Relaxed point defects in MgSi23 (Pm-3n)

Each is one defect in a periodic cell, named by the atoms that it adds and removes. Nearby atoms may have rearranged, and its site needn't be the most stable one. Unless it was free, the lattice is the bulk crystal's, which may come from another functional.

Sn in place of one Mg atom (MgSi46Sn), relaxed in r2SCAN:
48
Lattice="10.193 0 0 0 10.193 0 0 0 10.193" pbc="T T T"
Sn 0 0 0
Si 3.142 1.194 0
Si 7.051 1.194 0
Si 5.097 2.545 0
Si 5.097 7.648 0
Si 3.142 8.999 0
Si 7.051 8.999 0
Si 0 3.142 1.194
Si 0 7.051 1.194
Si 1.867 1.867 1.867
Si 8.326 1.867 1.867
Si 1.867 8.326 1.867
Si 8.326 8.326 1.867
Si 5.097 3.905 1.954
Si 5.097 6.288 1.954
Si 0 5.097 2.545
Si 1.194 0 3.142
Si 8.999 0 3.142
Si 3.234 3.234 3.234
Si 6.959 3.234 3.234
Si 3.234 6.959 3.234
Si 6.959 6.959 3.234
Si 1.954 5.097 3.905
Si 8.239 5.097 3.905
Si 2.545 0 5.097
Si 7.648 0 5.097
Si 3.905 1.954 5.097
Si 6.288 1.954 5.097
Mg 5.097 5.097 5.097
Si 3.905 8.239 5.097
Si 6.288 8.239 5.097
Si 1.954 5.097 6.288
Si 8.239 5.097 6.288
Si 3.234 3.234 6.959
Si 6.959 3.234 6.959
Si 3.234 6.959 6.959
Si 6.959 6.959 6.959
Si 1.194 0 7.051
Si 8.999 0 7.051
Si 0 5.097 7.648
Si 5.097 3.905 8.239
Si 5.097 6.288 8.239
Si 1.867 1.867 8.326
Si 8.326 1.867 8.326
Si 1.867 8.326 8.326
Si 8.326 8.326 8.326
Si 0 3.142 8.999
Si 0 7.051 8.999

Sn in place of one Si atom (Mg2Si45Sn), relaxed in r2SCAN:
48
Lattice="10.193 0 0 0 10.193 0 0 0 10.193" pbc="T T T"
Mg 10.191 0 0
Si 3.142 1.194 0
Si 7.041 1.192 0
Si 5.093 2.545 0
Si 5.093 7.648 0
Si 3.142 8.999 0
Si 7.041 9.001 0
Si 10.184 3.152 1.188
Si 10.184 7.041 1.188
Si 1.862 1.888 1.842
Si 8.315 1.877 1.848
Si 1.862 8.305 1.842
Si 8.315 8.316 1.848
Si 5.106 3.909 1.944
Si 5.106 6.284 1.944
Si 0.003 5.097 2.551
Si 1.098 0 2.992
Si 8.945 0 3.107
Si 6.975 3.248 3.22
Si 3.234 3.254 3.209
Si 3.234 6.939 3.209
Si 6.975 6.945 3.22
Si 1.954 5.097 3.902
Si 8.249 5.097 3.904
Sn 2.548 0 5.097
Si 7.645 0 5.097
Si 6.344 1.99 5.097
Si 3.998 2.104 5.097
Mg 5.098 5.097 5.097
Si 3.998 8.089 5.097
Si 6.344 8.203 5.097
Si 1.954 5.097 6.291
Si 8.249 5.097 6.289
Si 6.975 3.248 6.973
Si 3.234 3.254 6.984
Si 3.234 6.939 6.984
Si 6.975 6.945 6.973
Si 8.945 0 7.086
Si 1.098 0 7.201
Si 0.003 5.097 7.642
Si 5.106 3.909 8.249
Si 5.106 6.284 8.249
Si 8.315 1.877 8.345
Si 8.315 8.316 8.345
Si 1.862 1.888 8.351
Si 1.862 8.305 8.351
Si 10.184 3.152 9.005
Si 10.184 7.041 9.005
